Relaxed surfaces of GaVO4 (Cmcm)

Miller indices refer to the conventional cell with roughly a = 5.6 Å, b = 8.2 Å, c = 6.0 Å. A slab's termination, or an adsorbate's site, needn't be the most stable one. Unless it was free, the lattice is the bulk crystal's, which may come from another functional.

A (010) slab (8 Ga, 32 O and 8 V atoms), relaxed in r2SCAN+U:
48
Lattice="5.5769 6.0174 0 -5.5769 6.0174 0 0 0 22.7564" pbc="T T F"
O -1.457 4.381 6.111
O 1.445 4.386 6.109
O -1.459 10.401 6.106
O 1.447 10.401 6.107
Ga -0.006 4.394 7.136
Ga -0.006 10.411 7.13
V -2.795 4.383 7.175
V 2.782 4.383 7.173
O -0.007 2.814 8.117
O -0.007 5.983 8.097
O -0.008 8.833 8.114
O -0.005 11.998 8.094
O -2.796 3.057 8.228
O 2.781 3.055 8.226
O -2.794 5.711 8.227
O 2.782 5.709 8.227
V -0.006 1.382 8.975
V -0.006 7.403 8.976
O -4.138 7.394 9.972
O -1.452 7.397 9.973
O 1.44 7.396 9.973
O 4.124 7.394 9.972
Ga -2.795 5.892 10.128
Ga 2.783 5.892 10.128
Ga -2.794 8.901 10.127
Ga 2.782 8.9 10.129
O -1.453 4.388 10.283
O 1.439 4.388 10.281
O -1.453 10.406 10.283
O 1.44 10.407 10.285
V -0.006 4.383 11.279
V -0.007 10.403 11.281
O -2.793 6.075 12.028
O 2.783 6.071 12.029
O -2.798 8.729 12.028
O 2.781 8.725 12.03
O -0.008 2.953 12.142
O -0.007 8.972 12.142
O -0.006 5.803 12.156
O -0.007 11.821 12.161
Ga -0.006 1.376 13.125
V -2.794 7.402 13.081
Ga -0.005 7.391 13.119
V 2.783 7.398 13.082
O -4.13 7.398 14.148
O -1.457 7.402 14.145
O 1.445 7.395 14.147
O 4.119 7.399 14.149
